Relaxed structures from a DFT study of these cases:
- an O vacancy near the interface of amorphous Al2O3 on amorphous InGaZnO4
- an O vacancy with added H near the interface of amorphous Al2O3 on amorphous InGaZnO4

They can include metastable forms and reference structures, such as a clean host or a free molecule. Learned potentials proposed many of the starting structures, and made any amorphous part.

A periodic cell (Al52Ga20HIn20O157Zn20, charge +3), relaxed in r2SCAN:
270
Lattice="11 0 0 0 11 0 0 0 25.6374" pbc="T T T"
Ga 8.365 3.641 0.152
O 0.19 9.94 0.204
In 2.584 3.952 0.44
H 8.618 6.085 0.403
O 7.374 9.089 0.385
Zn 3.486 0.553 0.723
Zn 6.344 10.614 0.775
O 8.97 5.394 0.987
O 3.926 5.514 1.096
In 3.416 7.576 1.134
O 1.338 7.8 1.13
In 9.368 9.041 1.079
O 5.79 3.085 1.212
Ga 5.664 4.958 1.216
In 0.068 6.147 1.201
O 3.035 2.25 1.625
O 9.14 2.82 1.575
Zn 0.055 2.864 1.61
O 3.307 9.776 1.595
O 0.372 0.935 1.696
Zn 1.421 9.824 1.801
O 0.971 4.461 2.151
O 5.474 0.237 2.302
O 9.704 7.447 2.528
Ga 5.85 1.978 2.629
O 8.819 10.451 2.558
O 6.418 5.558 2.813
O 4.434 7.69 2.985
Ga 10.375 0.275 3.109
Zn 8.474 5.89 3.119
Ga 2.892 2.02 3.444
Zn 8.878 2.824 3.497
O 0.43 9.704 3.488
In 4.29 9.869 3.529
O 1.181 6.693 3.605
O 7.266 1.859 3.735
O 4.659 2.636 3.902
Ga 10.845 7.93 3.937
Ga 1.362 4.841 3.966
O 2.88 0.332 4.109
Zn 5.083 4.67 4.113
O 9.346 4.519 4.223
O 1.653 2.979 4.342
Zn 3.004 7.063 4.271
O 10.084 1.463 4.444
In 6.099 7.367 4.355
O 6.138 9.417 4.399
In 7.611 10.873 4.401
O 3.254 5.139 4.516
O 7.977 6.844 4.998
Zn 1.633 10.119 5.021
O 3.062 8.789 5.092
O 6.279 4.099 5.522
Ga 5.676 2.338 5.589
Zn 0.099 2.775 5.616
O 10.723 8.027 5.72
O 0.835 4.856 5.838
O 8.938 10.112 5.796
O 6.62 0.868 6.032
In 8.349 4.906 6.001
O 5.065 6.746 6.086
In 2.742 3.985 6.354
O 4.074 2.26 6.559
Zn 0.338 6.469 6.735
In 8.781 8.197 6.704
O 0.974 10.66 6.753
In 9.929 0.444 7.047
In 3.943 8.243 6.967
Zn 2.725 0.841 7.1
O 1.438 2.472 7.147
O 9.67 2.583 7.061
Zn 5.653 5.361 7.42
O 9.457 6.214 7.379
O 4.18 10.328 7.351
O 1.845 7.572 7.574
O 7.42 4.444 7.818
O 7.004 8.735 7.769
In 6.373 10.782 7.776
Ga 0.902 9.163 7.872
O 3.974 4.467 7.965
O 10.17 8.88 8.441
O 8.358 0.367 8.462
Ga 4.331 2.687 8.536
O 5.999 1.879 8.618
In 8.012 2.557 8.555
In 0.215 3.067 8.764
Zn 8.54 5.526 9.04
O 3.281 1.133 9.081
O 4.208 8.259 9.083
O 10.86 0.993 9.225
O 5.913 6.064 9.297
Ga 3.855 10.151 9.271
O 1.947 9.691 9.356
O 9.446 3.834 9.648
Zn 2.261 7.509 9.579
In 6.32 8.113 9.662
O 5.651 10.386 9.889
Zn 1.565 0.507 9.959
O 1.649 3.893 9.992
Ga 9.99 7.932 10.066
O 8.313 7.086 10.206
O 0.467 6.906 10.348
In 9.313 0.211 10.444
O 4.487 3.385 10.372
Ga 4.694 5.247 10.38
Zn 5.965 1.368 10.553
O 7.887 1.766 10.659
O 3.18 6.339 10.792
Ga 2.827 2.989 11.178
O 9.736 9.357 11.254
O 2.082 1.372 11.567
In 1.177 5.314 11.597
In 9.132 3.051 11.708
O 3.418 9.331 11.765
O 5.411 5.892 12.046
Zn 7.502 6.373 11.978
Ga 4.224 7.479 11.967
O 5.921 8.43 11.975
O 5.154 1.213 12.263
O 10.993 3.581 12.291
Zn 5.046 10.303 12.31
O 10.045 0.99 12.379
O 8.123 4.666 12.469
O 2.775 4.158 12.577
Ga 0.832 1.253 12.877
Ga 9.799 8.949 13.062
Ga 2.285 9.116 13.238
O 8.308 7.782 13.251
Zn 4.318 4.841 13.43
O 0.538 8.28 13.359
O 3.229 7.366 13.484
O 0.488 5.604 13.594
Ga 5.942 2.01 13.674
O 7.81 2.196 13.728
Ga 6.685 8.453 13.79
O 1.481 10.752 13.77
O 5.863 3.816 14.021
Al 0.03 3.97 14.082
Al 7.714 4.086 14.082
O 6.251 10.204 14.069
O 0.647 2.275 14.374
O 9.522 10.025 14.532
Al 0.624 6.988 14.583
In 9.341 1.145 14.768
O 9.389 3.8 14.864
O 7.438 5.592 15.077
O 3.053 9.252 15.079
O 5.71 7.622 15.236
O 4.088 5.7 15.328
Al 3.585 7.521 15.298
O 5.329 1.464 15.376
Al 1.854 10.466 15.501
O 10.199 7.289 15.563
O 1.933 6.764 15.696
Al 6.191 10.948 15.67
O 3.02 3.375 15.768
Al 5.783 5.725 15.823
O 0.651 4.234 15.942
Al 2.405 5.039 16.043
Al 8.655 6.529 16.011
Al 9.812 9.027 15.999
Al 1.359 2.481 16.071
O 7.841 0.356 16.209
O 2.201 0.952 16.294
O 8.171 8.285 16.319
O 0.449 9.7 16.345
Al 4.576 2.785 16.367
O 10.491 1.895 16.591
Al 9.805 3.624 16.673
O 5.705 4.135 16.776
O 5.53 9.78 16.824
Al 6.504 8.231 16.908
O 8.074 2.903 17.248
O 8.97 5.22 17.202
O 3.921 7.672 17.28
O 6.636 6.407 17.384
Al 7.255 4.419 17.595
Al 7.916 1.238 17.733
O 2.398 5.229 17.826
O 2.735 10.172 17.826
O 4.254 1.966 17.889
Al 4.179 9.303 17.852
O 1.544 2.58 18.041
Al 2.619 1.046 18.12
Al 0.977 9.59 18.053
Al 2.719 6.871 18.336
O 10.381 3.611 18.488
O 1.316 7.91 18.518
O 6.472 0.652 18.604
Al 10.868 1.814 18.594
O 10.178 9.127 18.553
O 6.745 8.532 18.696
O 0.822 0.208 18.832
O 9.274 0.883 18.799
Al 1.214 4.261 18.773
Al 7.226 6.822 19.133
O 7.44 4.787 19.327
Al 9.44 5.034 19.257
O 8.979 6.832 19.286
Al 10.686 7.495 19.318
Al 5.068 1.6 19.429
O 0.227 5.704 19.434
Al 6.396 10.103 19.609
Al 9.47 10.337 19.625
O 4.621 9.373 19.69
O 3.361 0.932 19.886
O 3.529 6.738 19.916
O 2.14 4.115 20.348
O 0.477 1.953 20.422
O 6.015 6.46 20.404
O 7.95 10.092 20.435
O 5.892 2.91 20.454
Al 0.932 0.217 20.702
Al 6.188 4.711 20.811
Al 4.886 7.803 20.794
O 5.648 0.396 20.867
O 2.065 9.761 20.863
Al 3.729 10.511 20.904
O 9.594 4.633 20.962
O -0.001 7.67 21.041
Al 2.996 5.5 21.065
O 10.372 10.452 21.094
Al 1.374 2.974 21.478
Al 0.011 5.793 21.556
Al 6.603 1.757 21.679
O 4.437 4.719 21.847
Al 1.609 8.171 21.768
O 6.19 8.68 21.79
O 1.753 6.307 21.994
O 3.619 8.117 22.073
Al 7.619 9.612 22.075
O 8.209 2.375 22.23
O 7.11 4.847 22.424
O 0.983 0.472 22.528
Al 8.845 4.189 22.457
O 2.722 2.424 22.553
O 0.49 3.993 22.552
O 3.837 10.897 22.708
Al 4.174 3.321 22.915
Al 10.591 10.264 22.859
O 7.166 0.141 23.034
O 9.911 5.984 22.976
O 9.043 9.104 23.008
O 5.511 2.117 23.086
Al 2.45 0.814 23.311
O 0.722 8.859 23.291
Al 5.38 0.119 23.588
Al 8.444 1.397 23.72
Al 9.464 7.483 23.659
Al 4.155 8.202 23.71
Al 6.629 5.766 23.847
O 9.933 0.52 24.142
O 9.348 3.755 24.183
Al 0.134 4.01 24.242
O 7.8 7.067 24.195
O 5.347 6.948 24.294
O 5.374 9.428 24.272
O 4.188 3.507 24.676
Al 6.609 8.251 24.69
O 2.821 8.168 24.807
O 2.115 0.512 24.973
O 7.477 2.095 25.03
Al 1.002 8.458 25.029
Al 5.709 2.536 25.087
O 1.065 5.182 25.191
O 10.268 7.643 25.249
O 5.174 0.799 25.255
O 0.58 2.611 25.276
O 6.724 4.717 25.276
Al 0.376 0.777 25.442

A periodic cell (Al52Ga20HIn20O157Zn20, charge +3), relaxed in r2SCAN:
270
Lattice="11 0 0 0 11 0 0 0 25.6374" pbc="T T T"
Ga 8.378 3.675 0.101
O 0.264 10.032 0.207
In 2.551 3.934 0.376
H 8.733 6.119 0.414
O 7.388 9.027 0.393
Zn 3.501 0.576 0.727
Zn 6.346 10.536 0.816
O 9.077 5.412 0.98
O 3.938 5.503 1.066
In 3.45 7.569 1.123
In 9.404 9.105 1.097
O 5.82 3.073 1.179
Ga 5.672 4.95 1.206
O 1.386 7.875 1.151
In 0.136 6.215 1.278
O 9.074 2.831 1.546
Zn 10.982 2.973 1.535
O 3.074 2.282 1.607
O 3.361 9.799 1.573
O 0.368 1.052 1.671
Zn 1.47 9.879 1.808
O 0.967 4.478 2.176
O 5.533 0.244 2.327
O 8.824 10.522 2.531
Ga 5.877 1.998 2.621
O 9.703 7.5 2.553
O 6.427 5.556 2.808
O 4.439 7.699 2.983
Ga 10.391 0.348 3.071
Zn 8.489 5.919 3.11
Ga 2.898 2.05 3.419
Zn 8.876 2.858 3.479
O 0.429 9.76 3.47
In 4.308 9.883 3.528
O 1.162 6.719 3.591
O 7.267 1.899 3.763
O 4.669 2.653 3.885
O 2.878 0.346 4.048
Ga 1.361 4.854 3.973
Ga 10.847 7.985 3.951
Zn 5.077 4.684 4.104
O 9.346 4.544 4.217
Zn 2.994 7.088 4.257
O 10.085 1.502 4.43
O 1.689 2.995 4.369
In 6.101 7.37 4.355
O 6.156 9.42 4.389
In 7.616 10.897 4.395
O 3.251 5.169 4.513
O 7.98 6.859 5.001
Zn 1.642 10.164 5.006
O 3.059 8.813 5.08
O 6.261 4.119 5.529
Ga 5.677 2.349 5.578
Zn 0.097 2.789 5.613
O 10.735 8.057 5.734
O 0.829 4.868 5.834
O 8.941 10.126 5.785
O 6.604 0.868 6.026
In 8.341 4.918 5.994
O 5.066 6.76 6.087
In 2.742 3.982 6.34
O 4.071 2.259 6.549
Zn 0.332 6.477 6.733
In 8.776 8.211 6.702
O 0.976 10.671 6.745
In 9.928 0.452 7.046
In 3.933 8.248 6.961
Zn 2.715 0.851 7.109
O 1.432 2.481 7.148
O 9.664 2.588 7.059
O 4.171 10.332 7.349
Zn 5.645 5.361 7.415
O 9.453 6.225 7.374
O 1.844 7.575 7.567
O 7.42 4.45 7.814
O 7.001 8.743 7.771
In 6.362 10.788 7.774
Ga 0.896 9.165 7.853
O 3.964 4.466 7.959
O 10.166 8.886 8.435
O 8.35 0.371 8.453
Ga 4.323 2.69 8.531
O 5.99 1.882 8.614
In 8.004 2.562 8.551
In 0.208 3.066 8.764
Zn 8.541 5.526 9.036
O 3.271 1.136 9.084
O 4.199 8.26 9.079
O 10.854 0.989 9.214
O 5.9 6.061 9.296
O 1.938 9.691 9.346
Ga 3.845 10.151 9.268
O 9.44 3.834 9.649
Zn 2.252 7.511 9.576
In 6.309 8.109 9.658
O 5.639 10.388 9.89
Zn 1.553 0.502 9.963
O 1.642 3.882 9.998
Ga 9.983 7.928 10.055
O 8.305 7.082 10.203
O 0.457 6.897 10.338
In 9.302 0.209 10.431
O 4.477 3.381 10.371
Ga 4.683 5.244 10.38
Zn 5.952 1.373 10.552
O 7.874 1.765 10.651
O 3.168 6.336 10.789
Ga 2.819 2.975 11.182
O 9.721 9.352 11.24
O 2.07 1.36 11.576
In 1.167 5.303 11.593
In 9.12 3.041 11.706
O 3.401 9.326 11.768
O 5.397 5.885 12.048
Zn 7.492 6.363 11.976
Ga 4.208 7.474 11.967
O 5.905 8.422 11.974
O 5.14 1.205 12.262
O 10.981 3.57 12.294
Zn 5.039 10.295 12.299
O 10.033 0.982 12.355
O 8.107 4.653 12.47
O 2.764 4.148 12.579
Ga 0.811 1.239 12.88
Ga 9.781 8.946 13.045
O 8.292 7.777 13.248
Ga 2.272 9.117 13.242
O 0.522 8.276 13.346
Zn 4.308 4.833 13.431
O 3.217 7.359 13.486
O 0.472 5.592 13.585
Ga 5.926 1.992 13.68
O 7.795 2.181 13.732
Ga 6.665 8.439 13.793
O 1.455 10.743 13.787
O 5.843 3.797 14.026
Al 0.003 3.962 14.084
Al 7.691 4.074 14.083
O 6.24 10.192 14.069
O 0.594 2.252 14.383
O 9.5 10.027 14.513
Al 0.613 6.98 14.564
In 9.325 1.151 14.789
O 9.363 3.79 14.872
O 7.409 5.584 15.071
O 3.028 9.242 15.082
O 5.699 7.607 15.246
O 4.069 5.686 15.335
Al 3.57 7.51 15.298
O 5.316 1.447 15.384
O 10.177 7.277 15.527
Al 1.824 10.445 15.524
O 1.912 6.757 15.689
Al 6.184 10.931 15.673
O 2.999 3.362 15.779
Al 5.764 5.71 15.838
O 0.631 4.229 15.934
Al 2.379 5.029 16.039
Al 8.644 6.508 15.991
Al 9.785 9.009 15.957
Al 1.329 2.477 16.074
O 7.831 0.344 16.226
O 2.159 0.945 16.297
O 8.163 8.263 16.328
Al 4.558 2.767 16.375
O 0.405 9.678 16.363
O 10.479 1.911 16.616
Al 9.774 3.626 16.692
O 5.691 4.117 16.793
O 5.525 9.76 16.82
Al 6.497 8.216 16.927
O 8.943 5.211 17.186
O 8.055 2.879 17.267
O 3.897 7.67 17.261
O 6.613 6.384 17.408
Al 7.252 4.404 17.607
Al 7.881 1.212 17.764
O 2.347 5.233 17.821
Al 4.154 9.308 17.827
O 2.689 10.146 17.794
O 4.225 1.923 17.887
O 1.52 2.581 18.046
Al 2.58 1.024 18.118
Al 0.94 9.562 18.074
Al 2.708 6.867 18.32
O 10.352 3.626 18.537
O 6.454 0.596 18.647
Al 10.855 1.822 18.596
O 1.293 7.878 18.558
O 10.182 9.111 18.632
O 6.751 8.501 18.719
O 0.807 0.204 18.837
O 9.274 0.901 18.801
Al 1.209 4.252 18.799
Al 7.231 6.799 19.146
O 8.983 6.8 19.309
Al 5.038 1.536 19.419
O 7.458 4.74 19.354
Al 9.43 5.016 19.372
Al 10.675 7.479 19.389
O 0.226 5.662 19.564
O 4.572 9.353 19.64
Al 9.499 10.374 19.642
Al 6.384 10.009 19.719
O 3.317 0.887 19.891
O 3.576 6.708 19.863
O 2.208 4.089 20.315
O 0.485 1.968 20.43
O 5.876 2.853 20.442
O 6.035 6.421 20.429
O 7.985 10.194 20.448
Al 0.961 0.229 20.703
Al 4.891 7.785 20.717
Al 6.15 4.664 20.801
O 5.579 0.345 20.887
O 2.051 9.733 20.872
Al 3.722 10.462 20.918
Al 3.039 5.485 21.022
O 9.52 4.758 21.137
O 10.965 7.648 21.121
O 10.402 10.473 21.111
Al 1.432 2.974 21.465
O 6.243 8.768 21.524
Al 6.562 1.673 21.647
Al 0.092 5.773 21.632
O 4.457 4.691 21.815
Al 1.604 8.173 21.784
O 1.846 6.346 21.95
O 3.698 8.136 22.042
Al 7.676 9.598 22.05
O 8.201 2.232 22.169
Al 8.698 3.945 22.405
O 7.051 4.72 22.433
O 1.014 0.486 22.532
O 2.773 2.414 22.52
O 0.596 4.057 22.499
O 3.822 10.855 22.736
Al 4.218 3.302 22.898
Al 10.629 10.294 22.87
O 7.168 0.081 23.039
O 9.089 9.118 23.006
O 5.516 2.051 23.075
Al 2.478 0.839 23.309
O 10.382 6.055 23.275
O 0.741 8.876 23.318
Al 5.383 0.068 23.577
Al 8.415 1.302 23.712
Al 9.601 7.526 23.68
Al 4.193 8.157 23.692
Al 6.69 5.732 23.829
O 7.874 7.061 24.028
O 9.948 0.541 24.14
O 9.306 3.851 24.093
Al 0.072 4.391 24.137
O 5.462 9.36 24.168
O 5.408 6.911 24.259
O 4.239 3.492 24.657
Al 6.683 8.2 24.665
O 2.867 8.188 24.799
O 2.136 0.663 24.981
O 7.486 2.123 24.962
Al 5.709 2.469 25.082
Al 1.04 8.517 25.061
O 0.535 2.791 25.222
O 1.145 5.316 25.238
O 5.209 0.728 25.257
O 6.803 4.796 25.321
O 10.268 7.748 25.323
Al 0.394 0.908 25.427

A periodic cell (Al52Ga20HIn20O157Zn20, charge +1), relaxed in r2SCAN:
270
Lattice="11 0 0 0 11 0 0 0 25.6374" pbc="T T T"
O 0.158 9.968 0.209
O 7.543 9.433 0.334
In 2.639 4.112 0.54
Zn 6.892 0.251 0.566
Ga 7.974 3.671 0.61
Zn 3.583 0.614 0.674
In 10.771 6.073 1.071
O 1.052 7.785 1.128
O 6.14 3.121 1.178
O 8.806 5.287 1.166
O 3.889 5.725 1.206
In 3.071 7.654 1.242
In 9.394 9.067 1.19
O 3.133 2.323 1.596
Zn 10.993 2.903 1.607
Ga 5.606 6.578 1.552
O 3.256 9.808 1.576
O 9.101 2.634 1.694
O 0.441 0.944 1.769
Zn 1.397 10.055 1.787
O 0.938 4.516 2.149
O 5.65 0.268 2.15
Ga 5.902 2.024 2.567
O 9.69 7.469 2.636
O 8.878 10.522 2.661
O 4.544 7.719 2.905
O 6.449 5.837 3.077
Zn 8.504 5.815 3.065
Ga 10.434 0.325 3.205
Ga 2.953 2.059 3.403
In 4.431 9.927 3.378
O 0.495 9.743 3.525
Zn 8.883 2.82 3.603
O 1.363 6.791 3.644
O 7.213 1.92 3.859
O 4.714 2.672 3.864
Ga 1.465 4.918 3.911
Ga 10.946 7.945 3.942
O 2.996 0.357 4.035
Zn 5.183 4.657 4.031
O 1.728 3.026 4.314
O 9.355 4.522 4.304
Zn 3.185 7.083 4.33
O 6.177 9.465 4.418
In 7.653 10.902 4.435
O 3.356 5.152 4.492
O 10.141 1.476 4.586
In 6.223 7.438 4.586
Zn 1.783 10.141 4.991
O 3.226 8.841 5.063
O 8.067 6.912 5.262
Ga 5.788 2.353 5.529
Zn 0.153 2.934 5.604
O 6.308 4.146 5.57
O 10.823 8.053 5.745
O 0.926 4.904 5.791
O 8.992 10.122 5.819
O 6.714 0.897 6.1
In 8.418 4.951 6.086
O 5.053 6.781 6.173
In 2.843 3.983 6.286
O 4.163 2.263 6.531
Zn 0.433 6.487 6.739
O 1.049 10.698 6.716
In 8.894 8.227 6.781
In 9.99 0.554 6.931
In 3.958 8.308 7.004
Zn 2.776 0.887 7.09
O 1.497 2.524 7.128
O 9.727 2.691 7.075
Zn 5.691 5.352 7.436
O 4.239 10.377 7.379
O 9.609 6.207 7.483
O 1.902 7.628 7.598
O 7.084 8.777 7.841
In 6.444 10.812 7.822
O 7.47 4.487 7.886
Ga 0.938 9.218 7.851
O 4 4.469 7.959
O 8.454 0.423 8.429
Ga 4.384 2.707 8.52
O 10.229 8.916 8.484
In 8.062 2.583 8.57
O 6.05 1.907 8.653
In 0.27 3.108 8.753
O 3.315 1.178 9.087
Zn 8.64 5.53 9.096
O 4.242 8.314 9.124
O 10.928 1.036 9.205
O 5.916 6.092 9.315
Ga 3.897 10.207 9.283
O 1.984 9.737 9.351
Zn 2.292 7.576 9.612
O 9.497 3.825 9.684
In 6.345 8.124 9.692
O 5.682 10.433 9.931
Zn 1.605 0.545 9.971
O 1.679 3.92 10.013
Ga 10.028 7.947 10.091
O 8.355 7.093 10.239
In 9.389 0.225 10.405
O 4.519 3.405 10.377
Ga 4.712 5.265 10.397
O 0.514 6.947 10.398
Zn 6.002 1.409 10.583
O 7.931 1.747 10.669
O 3.202 6.364 10.798
Ga 2.857 3.002 11.178
O 9.758 9.377 11.269
O 2.113 1.387 11.592
In 1.209 5.338 11.629
In 9.165 3.033 11.726
O 3.412 9.34 11.798
Zn 7.516 6.364 11.995
Ga 4.229 7.493 11.987
O 5.923 8.442 11.98
O 5.426 5.906 12.067
O 5.16 1.228 12.275
O 10.99 3.654 12.303
Zn 5.055 10.315 12.302
O 10.094 1.006 12.367
O 8.112 4.641 12.456
O 2.806 4.175 12.572
Ga 0.869 1.247 12.914
Ga 9.797 8.952 13.076
O 8.305 7.786 13.247
Ga 2.281 9.117 13.27
Zn 4.339 4.845 13.44
O 0.528 8.283 13.402
O 3.221 7.357 13.493
O 0.541 5.619 13.645
Ga 5.947 2 13.7
O 7.818 2.18 13.748
Ga 6.684 8.452 13.804
O 1.485 10.752 13.816
O 5.873 3.804 14.02
Al 0.031 3.995 14.101
Al 7.716 4.086 14.081
O 6.248 10.207 14.066
O 0.71 2.337 14.353
O 9.49 10.01 14.546
Al 0.613 7.001 14.641
In 9.306 1.113 14.813
O 9.385 3.82 14.866
O 7.419 5.603 15.049
O 3.058 9.244 15.081
O 5.689 7.618 15.225
O 4.088 5.691 15.32
Al 3.6 7.517 15.306
O 5.319 1.453 15.39
O 10.17 7.275 15.604
Al 1.874 10.453 15.564
O 1.939 6.774 15.734
Al 6.169 10.928 15.681
O 3.018 3.373 15.764
Al 5.78 5.713 15.833
O 0.645 4.242 15.99
Al 2.42 5.037 16.042
Al 8.614 6.511 16.04
Al 9.775 9.019 16.033
Al 1.342 2.493 16.066
O 7.816 0.306 16.232
O 2.19 0.98 16.282
O 8.132 8.275 16.312
O 0.417 9.7 16.337
Al 4.552 2.764 16.389
O 10.466 1.876 16.53
Al 9.749 3.58 16.686
O 5.688 4.118 16.776
O 5.488 9.756 16.796
Al 6.471 8.227 16.928
O 8.02 2.827 17.233
O 8.894 5.166 17.194
O 3.913 7.663 17.272
O 6.615 6.4 17.37
Al 7.231 4.348 17.616
O 2.683 10.17 17.717
Al 7.857 1.169 17.778
O 2.471 5.199 17.815
Al 4.134 9.308 17.831
O 4.226 1.937 17.903
O 1.491 2.58 18.034
Al 0.933 9.594 18.047
Al 2.576 1.044 18.122
Al 2.665 6.872 18.294
O 10.281 3.526 18.5
O 1.308 7.952 18.516
O 10.127 9.104 18.529
O 6.429 0.556 18.629
Al 10.835 1.794 18.644
Al 1.137 4.298 18.653
O 6.716 8.511 18.703
O 0.815 0.205 18.825
O 9.265 0.834 18.78
O 0.098 5.741 18.922
Al 7.166 6.797 19.146
Al 9.428 5.045 19.234
O 7.427 4.738 19.331
O 8.904 6.828 19.338
Al 10.653 7.445 19.262
Al 5.048 1.535 19.443
O 4.506 9.341 19.623
Al 9.426 10.303 19.644
Al 6.331 9.983 19.753
O 3.259 0.904 19.88
O 3.379 6.762 19.918
O 1.92 4.215 20.314
O 5.87 6.387 20.303
O 5.872 2.82 20.446
O 0.427 1.921 20.452
O 7.931 10.173 20.496
Al 0.952 0.19 20.707
Al 6.094 4.631 20.747
Al 4.777 7.765 20.711
O 5.489 0.352 20.842
O 2.06 9.724 20.868
Al 3.724 10.502 20.917
O 9.744 4.672 20.963
O 0.051 7.487 20.99
Al 2.894 5.505 21.054
O 10.409 10.367 21.061
Al 1.316 2.997 21.462
O 6.134 8.742 21.462
O 4.332 4.662 21.716
Al 6.504 1.622 21.813
Al 0 5.787 21.837
Al 1.594 8.159 21.773
O 1.77 6.307 22.148
O 3.612 8.097 22.08
Al 7.515 9.6 22.11
O 8.156 2.284 22.193
O 7.142 4.899 22.22
Al 8.777 4.109 22.337
O 0.985 0.437 22.522
O 2.693 2.4 22.5
O 0.568 4.053 22.619
Al 10.542 10.246 22.843
O 3.821 10.831 22.763
Al 4.1 3.362 22.904
O 6.856 0.029 22.979
O 8.973 9.078 22.969
O 5.544 2.394 23.103
O 9.741 5.989 23.095
Al 2.447 0.803 23.312
O 0.671 8.851 23.27
Al 6.645 5.63 23.75
Al 9.169 7.481 23.745
Al 4.017 7.922 23.744
Al 8.738 1.784 23.835
Al 5.285 10.752 23.762
O 9.369 3.495 23.988
O 4.943 6.33 23.976
O 9.978 0.533 24.111
O 7.454 7.14 24.205
Al 0.084 3.917 24.276
H 4.433 5.603 24.4
O 5.286 9.03 24.384
O 4.084 3.679 24.661
O 6.806 4.314 24.84
O 2.662 8.027 24.814
O 2.116 0.535 24.987
Al 5.795 2.712 24.961
Al 0.848 8.43 25.013
O 5.142 0.85 25.15
O 7.551 1.822 25.146
O 0.963 5.144 25.204
O 10.088 7.689 25.243
O 0.498 2.567 25.333
Al 6.534 8.163 25.349
Al 0.373 0.769 25.431
